Relaxed structures from a DFT study of the reaction GeH4 → GeH3* + H* (dissociative adsorption) on bare Ru(0001)

They can include metastable forms and reference structures, such as a clean host or a free molecule. Learned potentials proposed many of the starting structures, and made any amorphous part.

A slab (GeH4Ru64), relaxed in r2SCAN+rVV10 with the first 32 atoms held:
69
Lattice="10.788 0 0 -5.394 9.3427 0 0 0 25" pbc="T T F"
Ru 0 1.557 6
Ru 2.697 1.557 6
Ru 5.394 1.557 6
Ru 8.091 1.557 6
Ru -1.348 3.893 6
Ru 1.348 3.893 6
Ru 4.045 3.893 6
Ru 6.743 3.893 6
Ru -2.697 6.228 6
Ru 0 6.228 6
Ru 2.697 6.228 6
Ru 5.394 6.228 6
Ru -4.045 8.564 6
Ru -1.348 8.564 6
Ru 1.348 8.564 6
Ru 4.045 8.564 6
Ru 1.348 0.779 8.126
Ru 4.045 0.779 8.126
Ru 6.743 0.779 8.126
Ru 9.44 0.779 8.126
Ru 0 3.114 8.126
Ru 2.697 3.114 8.126
Ru 5.394 3.114 8.126
Ru 8.091 3.114 8.126
Ru -1.348 5.45 8.126
Ru 1.348 5.45 8.126
Ru 4.045 5.45 8.126
Ru 6.743 5.45 8.126
Ru -2.697 7.786 8.126
Ru 0 7.786 8.126
Ru 2.697 7.786 8.126
Ru 5.394 7.786 8.126
Ru -1.351 3.882 10.23
Ru 4.042 3.895 10.244
Ru -2.7 6.229 10.235
Ru -0.001 6.229 10.235
Ru -4.059 8.572 10.23
Ru -1.351 8.567 10.235
Ru 1.357 8.572 10.231
Ru 0.003 1.561 10.252
Ru 2.694 1.56 10.251
Ru 5.395 1.559 10.251
Ru 8.086 1.56 10.252
Ru 1.347 3.892 10.252
Ru 6.741 3.891 10.251
Ru 2.696 6.231 10.252
Ru 5.391 6.23 10.251
Ru 4.043 8.56 10.252
Ru 1.337 0.821 12.319
Ru 4.043 0.811 12.297
Ru 6.748 0.82 12.32
Ru 9.437 0.78 12.293
Ru 0.026 3.09 12.32
Ru 2.69 3.115 12.296
Ru 5.392 3.115 12.295
Ru 8.059 3.089 12.319
Ru 1.371 5.437 12.297
Ru 6.713 5.436 12.297
Ru 4.042 5.456 12.296
Ru 2.731 7.775 12.32
Ru 5.351 7.774 12.319
Ru -1.352 5.449 12.36
Ru -2.705 7.791 12.36
Ru -0.001 7.79 12.36
H -1.353 3.943 13.371
H -4.008 8.541 13.369
H 1.304 8.542 13.37
Ge -1.357 7.013 14.226
H -1.356 7.011 15.756
